Relaxed surfaces of InSn2Te3 (P-3m1)

Miller indices refer to the conventional cell with roughly a = 4.5 Å, c = 11.0 Å. A slab's termination, or an adsorbate's site, needn't be the most stable one. Unless it was free, the lattice is the bulk crystal's, which may come from another functional.

A (01-11) slab (8 In, 16 Sn and 24 Te atoms), relaxed in r2SCAN:
48
Lattice="8.9189 0 0 -2.2297 11.6348 0 0 0 28.9302" pbc="T T F"
In 6.687 11.57 7.158
Sn 0.01 7.821 7.34
Sn 4.454 7.826 7.356
Te 6.699 6.464 8.737
Te 2.226 6.499 8.779
Te 0.023 10.276 8.978
Te 4.437 10.274 8.982
Te -0.006 2.298 9.191
Te 4.464 2.303 9.182
Sn 4.473 4.844 10.713
Sn 6.691 9.046 10.664
In 2.252 1.299 10.836
Sn -0.016 4.997 10.838
Sn 2.229 8.997 10.788
In 6.664 1.323 10.861
Te 6.685 3.848 12.558
Te 2.236 3.863 12.556
Te 0.008 7.664 12.648
Te 2.234 11.588 12.587
Te 6.686 11.576 12.556
Te 4.451 7.689 12.668
In 0.012 2.55 14.44
Sn -0.021 10.23 14.438
Sn 4.474 10.2 14.372
In 4.447 2.578 14.49
Sn 2.25 6.532 14.492
Sn 6.675 6.563 14.559
Te -0.005 5.175 16.343
Te 2.222 9.099 16.282
Te 6.697 9.074 16.262
Te 2.224 1.264 16.374
Te 6.694 1.28 16.372
Te 4.463 5.186 16.374
Sn 4.475 0.13 18.092
In 2.207 3.829 18.095
In 6.714 3.805 18.07
Sn 0 7.766 18.142
Sn -0.013 0.284 18.218
Sn 4.457 7.717 18.266
Te -0.004 2.824 19.748
Te 4.466 2.83 19.739
Te 6.711 6.489 19.949
Te 2.207 6.487 19.953
Te 0.004 10.264 20.152
Te 4.449 10.299 20.193
Sn 2.219 8.942 21.59
Sn 6.695 8.937 21.574
In 4.462 5.192 21.772

A (11-25) slab (7 In, 14 Sn and 21 Te atoms), relaxed in r2SCAN with the first 16 atoms held:
42
Lattice="7.724 0 0 3.862 15.6444 0 0 0 25.0194" pbc="T T F"
Te 3.862 13.138 10.54
Sn 2.575 10.247 10.781
Te 9.011 7.384 11.051
In 7.724 4.522 11.322
Te 6.437 1.659 11.592
Sn 9.011 14.441 11.863
Te 7.724 11.549 12.104
Sn 6.437 8.658 12.345
Te 5.149 5.795 12.616
In 3.862 2.933 12.886
Te 2.575 0.07 13.157
Sn 5.149 12.852 13.427
Te 3.862 9.96 13.668
Sn 2.575 7.069 13.91
Te 1.287 4.206 14.18
In 7.724 1.344 14.45
Te 7.846 0.807 7.419
Sn 1.233 3.498 7.4
Sn 10.199 13.353 7.927
Te 9.112 10.622 8.009
In 7.705 7.704 8.183
Te 6.56 4.731 8.493
Sn 5.363 1.895 8.821
Te 7.815 14.708 8.975
Sn 6.666 11.71 9.332
Te 5.184 9.008 9.481
In 3.87 6.186 9.723
Te 2.559 3.216 10.041
Sn 1.251 0.406 10.143
Te 10.167 14.167 14.751
Te 7.723 8.35 15.271
Sn 9.208 11.239 15.253
Sn 6.258 5.74 15.434
Te 4.954 2.542 15.842
In 7.421 15.553 15.87
Te 6.583 12.576 16.228
Sn 5.076 9.754 16.388
Sn 2.629 4.031 16.813
Te 3.826 6.799 16.763
In 4.113 13.739 17.085
Te 1.223 0.703 17.451
Te 10.537 11.43 17.942

A (11-25) slab (14 In, 28 Sn and 42 Te atoms), relaxed in r2SCAN:
84
Lattice="15.448 0 0 3.862 15.6444 0 0 0 25.2897" pbc="T T F"
Te 15.175 4.096 7.224
Sn 14.123 1.272 7.556
Sn 6.312 1.054 7.676
Te 16.79 13.767 7.689
Te 9.113 13.977 7.651
In 7.757 10.909 7.872
In 15.54 10.899 7.943
Te 6.156 8.108 8.221
Te 13.872 7.996 8.297
Te 11.533 2.187 8.603
Sn 5.109 5.311 8.587
Te 3.786 2.218 8.678
Sn 12.915 5.259 8.66
Sn 14.404 14.988 8.936
Sn 6.613 15.012 9.049
Te 12.775 11.927 9.207
Te 5.095 12.04 9.277
Te 2.629 6.478 9.727
Sn 1.072 3.712 9.79
Te 10.092 6.537 9.793
In 3.938 9.261 9.831
In 11.753 9.187 9.875
Sn 8.942 3.642 10.038
Te 15.358 0.785 10.234
Te 7.616 0.724 10.305
Sn 10.306 13.445 10.336
Sn 17.984 13.456 10.309
In 7.637 7.816 10.7
Te 9.089 10.491 10.761
In 15.426 7.746 10.904
Te 16.795 10.542 10.886
Te 6.404 4.958 11.219
Te 14.109 4.872 11.35
Sn 12.849 1.945 11.464
Sn 5.065 1.999 11.472
Te 15.339 14.737 11.749
Te 7.7 14.749 11.788
Sn 14.078 11.824 11.915
Sn 6.405 11.886 11.983
Te 5.386 8.88 12.498
Te 12.974 8.892 12.482
In 11.558 6.139 12.632
In 3.89 6.082 12.658
Te 2.474 3.329 12.808
Te 10.062 3.341 12.792
Sn 9.043 0.335 13.307
Sn 1.37 0.397 13.374
Te 3.971 13.128 13.541
Te 11.61 13.116 13.502
Sn 10.383 10.222 13.818
Sn 2.599 10.276 13.826
Te 16.787 7.35 13.94
Te 9.044 7.263 14.071
Te 14.101 1.679 14.404
In 15.47 4.476 14.386
Te 6.359 1.73 14.529
In 7.811 4.405 14.59
Te 7.832 11.497 14.984
Sn 9.004 14.421 14.954
Sn 16.774 14.409 14.981
Te 15.538 11.436 15.056
Sn 6.506 8.579 15.252
In 3.695 3.034 15.415
In 11.51 2.96 15.459
Te 5.356 5.684 15.497
Sn 14.376 8.509 15.5
Te 12.819 5.743 15.563
Te 10.353 0.181 16.012
Te 2.673 0.294 16.082
Sn 12.697 12.853 16.241
Sn 4.906 12.877 16.354
Sn 2.533 6.962 16.629
Te 11.662 10.003 16.612
Sn 10.339 6.91 16.703
Te 3.915 10.034 16.687
Te 1.576 4.226 16.993
Te 9.292 4.113 17.068
In 15.356 1.322 17.347
In 7.691 1.313 17.418
Sn 9.136 11.167 17.613
Te 10.197 13.889 17.639
Te 17.968 14.098 17.601
Sn 16.773 10.949 17.734
Te 15.721 8.125 18.065

A (11-23) slab (12 In, 24 Sn and 36 Te atoms), relaxed in r2SCAN:
72
Lattice="13.4207 0 0 -4.4454 14.7945 0 0 0 25.7922" pbc="T T F"
In 11.339 3.336 7.18
Sn 1.507 5.954 7.411
Sn -0.923 13.266 7.384
Te 4.442 1.197 7.924
Te 8.524 4.285 8.103
Te -1.329 6.198 8.147
Te 2.243 8.704 8.057
Te -3.776 13.719 8.102
Te 6.089 11.388 8.3
Sn 1.624 1.664 8.995
Sn 5.361 4.365 9.14
Sn -0.524 9.152 9.136
Sn 3.361 11.761 9.147
In 6.721 14.013 9.423
In 8.845 6.669 9.632
Te 6.02 7.216 9.905
Te 3.803 14.712 9.865
Te 2.399 4.797 9.996
Te 9.64 9.45 10.035
Te -0.087 12.144 9.964
Te 11.946 2.207 10.094
Sn 5.312 0.343 10.635
In 8.963 2.776 10.677
Sn 3.017 7.735 10.818
Sn -3.001 12.65 10.795
Sn -0.76 5.124 10.89
In 6.724 10.084 10.905
Te 6.032 3.124 11.736
Te 2.2 0.721 11.778
Te 0.103 8.155 11.882
Te 3.78 10.631 11.899
Te 9.864 5.431 12.038
Te 7.498 12.947 12.07
Sn 12.696 1.084 12.84
Sn 10.432 8.562 12.786
In 6.757 5.967 12.924
In 4.525 13.553 12.869
Sn 3.032 3.642 12.952
Sn 0.851 10.959 13.006
Te 3.785 6.573 13.722
Te 1.418 14.09 13.754
Te 7.503 8.889 13.893
Te -2.241 11.366 13.911
Te 0.107 4.005 14.014
Te 9.696 1.602 14.056
In 4.558 9.436 14.887
Sn -1.379 14.397 14.902
Sn 0.862 6.871 14.997
Sn 8.265 11.785 14.974
In 6.765 1.95 15.115
Sn 10.416 4.383 15.157
Te 3.782 2.518 15.698
Te -2.051 7.376 15.828
Te 1.642 10.071 15.757
Te 8.883 14.724 15.796
Te 7.48 4.808 15.927
Te 5.262 12.304 15.887
In 2.437 12.851 16.16
In 4.562 5.507 16.369
Sn 7.921 7.759 16.646
Sn 10.367 0.36 16.653
Sn -1.614 10.368 16.657
Sn 0.683 3.062 16.798
Te 5.193 8.132 17.492
Te -0.809 13.322 17.645
Te 7.204 0.441 17.689
Te 1.638 5.801 17.69
Te 9.039 10.816 17.735
Te 11.286 3.528 17.868
Sn -1.215 6.254 18.408
Sn -3.645 13.567 18.381
In 4.389 1.39 18.613

A (11-23) slab (18 In, 36 Sn and 54 Te atoms), relaxed in r2SCAN:
108
Lattice="13.4207 0 0 -4.4454 14.7945 0 0 0 31.504" pbc="T T F"
In 11.257 3.298 7.113
Sn 1.492 5.897 7.378
Sn -0.901 13.313 7.359
Te 4.463 1.206 8.012
Te -1.355 6.162 8.048
Te 8.444 4.244 8.146
Te 2.252 8.633 8.064
Te -3.755 13.677 8.063
Te 6.132 11.496 8.219
Sn 1.622 1.611 8.998
Sn -0.539 9.092 9.042
Sn 3.344 11.749 9.074
Sn 5.36 4.33 9.153
In 6.761 14.049 9.439
In 8.847 6.687 9.556
Te 9.611 9.454 9.932
Te -0.064 12.101 9.909
Te 3.838 14.649 9.933
Te 11.902 2.14 10.003
Te 2.343 4.74 9.981
Te 6.002 7.23 9.956
Sn 5.256 0.281 10.793
In 8.974 2.765 10.779
In 6.76 10.136 10.799
Sn -2.965 12.601 10.8
Sn -0.731 5.168 10.86
Sn 2.983 7.671 10.858
Te 2.25 0.651 11.756
Te 6.011 3.138 11.777
Te 0.038 8.079 11.777
Te 3.794 10.616 11.796
Te 9.812 5.485 12.002
Te 7.476 12.911 12.02
Sn 10.433 8.561 12.788
In 4.475 13.555 12.8
Sn 12.688 1.142 12.881
In 6.681 6.099 12.852
Sn 0.831 11.024 12.93
Sn 3.044 3.632 12.987
Te 0.057 4.004 13.8
Te 3.736 6.483 13.845
Te 7.538 8.977 13.836
Te -2.205 11.414 13.753
Te 1.527 13.894 13.791
Te 9.748 1.586 13.858
In 4.56 9.426 14.78
In 6.774 1.992 14.853
Sn 0.833 6.953 14.914
Sn 8.267 11.858 14.892
Sn -1.372 14.347 14.898
Sn 10.482 4.479 14.969
Te 3.775 2.442 15.723
Te 1.529 9.884 15.678
Te 0.042 0.013 15.752
Te 7.531 4.935 15.826
Te -2.18 7.41 15.752
Te 5.285 12.378 15.781
Sn -1.422 10.341 16.535
Sn 10.432 0.473 16.606
Sn 0.793 2.962 16.612
Sn 8.227 7.866 16.59
In 4.5 5.394 16.724
In 2.286 12.828 16.651
Te -0.689 13.234 17.646
Te 7.533 0.926 17.713
Te 1.521 5.843 17.668
Te 5.324 8.337 17.659
Te 9.002 10.816 17.704
Te 11.265 3.406 17.751
Sn 6.015 11.188 18.517
Sn 8.229 3.796 18.574
Sn -3.628 13.678 18.623
In 4.585 1.265 18.704
Sn -1.374 6.259 18.716
In 2.379 8.721 18.652
Te 1.584 1.909 19.484
Te -0.753 9.335 19.502
Te 5.265 4.204 19.708
Te 9.022 6.741 19.727
Te 3.049 11.682 19.727
Te 6.81 14.169 19.748
Sn 6.077 7.149 20.646
Sn 9.791 9.652 20.644
Sn 12.025 2.219 20.704
In 2.299 4.684 20.705
In 0.085 12.055 20.726
Sn 3.804 14.539 20.711
Te 3.058 7.59 21.548
Te 6.716 10.08 21.523
Te -2.842 12.68 21.501
Te 5.221 0.171 21.571
Te 9.124 2.719 21.595
Te -0.551 5.366 21.572
In 0.213 8.133 21.948
In 2.299 0.771 22.065
Sn 5.716 3.071 22.43
Sn 3.7 10.49 22.351
Sn 9.599 5.728 22.462
Sn 7.438 13.209 22.506
Te 2.927 3.324 23.285
Te 12.815 1.143 23.441
Te 6.808 6.187 23.44
Te 0.616 10.576 23.358
Te 10.415 8.658 23.456
Te 4.597 13.614 23.492
Sn 9.961 1.507 24.145
Sn 7.568 8.923 24.126
In -2.197 11.522 24.391

A (11-24) slab (6 In, 12 Sn and 18 Te atoms), relaxed in r2SCAN with the first 16 atoms held:
36
Lattice="7.724 0 0 0 14.1422 0 0 0 24.1629" pbc="T T F"
Sn 2.575 0.006 10.045
Te 2.575 7.108 10.071
Te 1.287 11.332 10.631
Sn 1.287 4.293 10.657
Te 0 1.446 11.216
In 0 8.517 11.216
Te 6.437 5.702 11.802
Sn 6.437 12.742 11.776
Sn 5.149 2.887 12.387
Te 5.149 9.926 12.361
Te 3.862 0.04 12.947
In 3.862 7.111 12.947
Te 2.575 4.296 13.532
Sn 2.575 11.335 13.506
Sn 1.287 1.481 14.117
Te 1.287 8.52 14.092
Te 1.225 13.675 7.205
Sn 1.399 7.028 7.386
Te 0.134 4.423 7.818
Te 6.777 8.714 8.007
In 7.572 11.443 8.174
Sn 6.699 1.21 8.369
Te 5.14 12.832 8.764
Sn 5.317 5.446 9.027
In 3.918 9.897 9.364
Te 3.915 2.88 9.521
Te 7.671 12.749 14.642
In 7.668 5.732 14.799
Sn 6.269 10.182 15.136
Te 6.446 2.797 15.399
Sn 4.887 0.276 15.794
In 4.014 4.185 15.989
Te 4.809 6.915 16.156
Te 3.728 11.206 16.345
Sn 2.463 8.6 16.777
Te 2.637 1.954 16.958
